NaLiAg2HfS4 (P-42m)

This crystal was built from NaAg3HfS4 (P-43m; itself a constructed crystal) by replacing 33.3% of the Ag by Li in an ordered pattern.

r2SCAN: meta-GGA DFT (our DFT code), gave the structure
G0W0@r2SCAN: many-body GW (VASP), at the r2SCAN geometry
PBEsol: plane-wave DFT (our DFT code), relaxed for itself

Computing times, on virtual CPUs of a shared AMD EPYC server
Method | k-points | One run
r2SCAN (our DFT code) | 4×4×4 | 38 s on 1 CPU
PBEsol (our DFT code) | 4×4×4 | 24 s on 1 CPU
r2SCAN+D3(BJ) (our DFT code) | 4×4×4 | 29 s on 1 CPU
HSE06 (VASP) | 2×2×2 | not given
DD-RSH-CAM (VASP) | 2×2×2 | not given
G0W0@r2SCAN (VASP) | 2×2×2 | not given
evGW0@r2SCAN (VASP) | 2×2×2 | not given
One run is the wall time to compute the 9-atom cell from scratch, at fixed geometry with those k-points, plus any analysis of its bands, orbitals and charges, which differs between methods. One run of DD-RSH-CAM (VASP) leaves out the run for its permittivity.

The G0W0@r2SCAN gap is rough, as its basis and k-mesh aren't fully converged. The formation energy's elemental references include the S8 molecule.

Property | Method and value
Band gap (eV) | r2SCAN gives 2.15, G0W0@r2SCAN gives 3.06, PBEsol gives 1.72
Formation energy (eV/atom) | r2SCAN gives −1.121, PBEsol gives −0.965
Volume per atom (Å³) | r2SCAN gives 24.82, PBEsol gives 24.01
Mean static permittivity | r2SCAN gives 6.4, PBEsol gives 6.7
Bulk modulus (GPa) | PBEsol gives 32

In r2SCAN the gap is indirect; the valence edge is mainly S p and Ag d. The self-consistent evGW0@r2SCAN in the program VASP gives a band gap of 3.19 eV.

At 0 K, r2SCAN finds no imaginary vibration at the zone centre. Its r2SCAN energy of mixing from NaAg3HfS4 and NaLi3HfS4 in the P-43m structure is −7 meV/atom.

The crystal is tetragonal (P-42m). Its primitive cell in fractional coordinates:
a, b, c = 6.109, 6.047, 6.047 Å; α, β, γ = 90°, 90°, 90°
Na 0 0 0
S 0.2619 0.2775 0.2775
S 0.2619 0.7225 0.7225
S 0.7381 0.7225 0.2775
S 0.7381 0.2775 0.7225
Li 0 0.5 0.5
Ag 0.5 0 0.5
Ag 0.5 0.5 0
Hf 0.5 0.5 0.5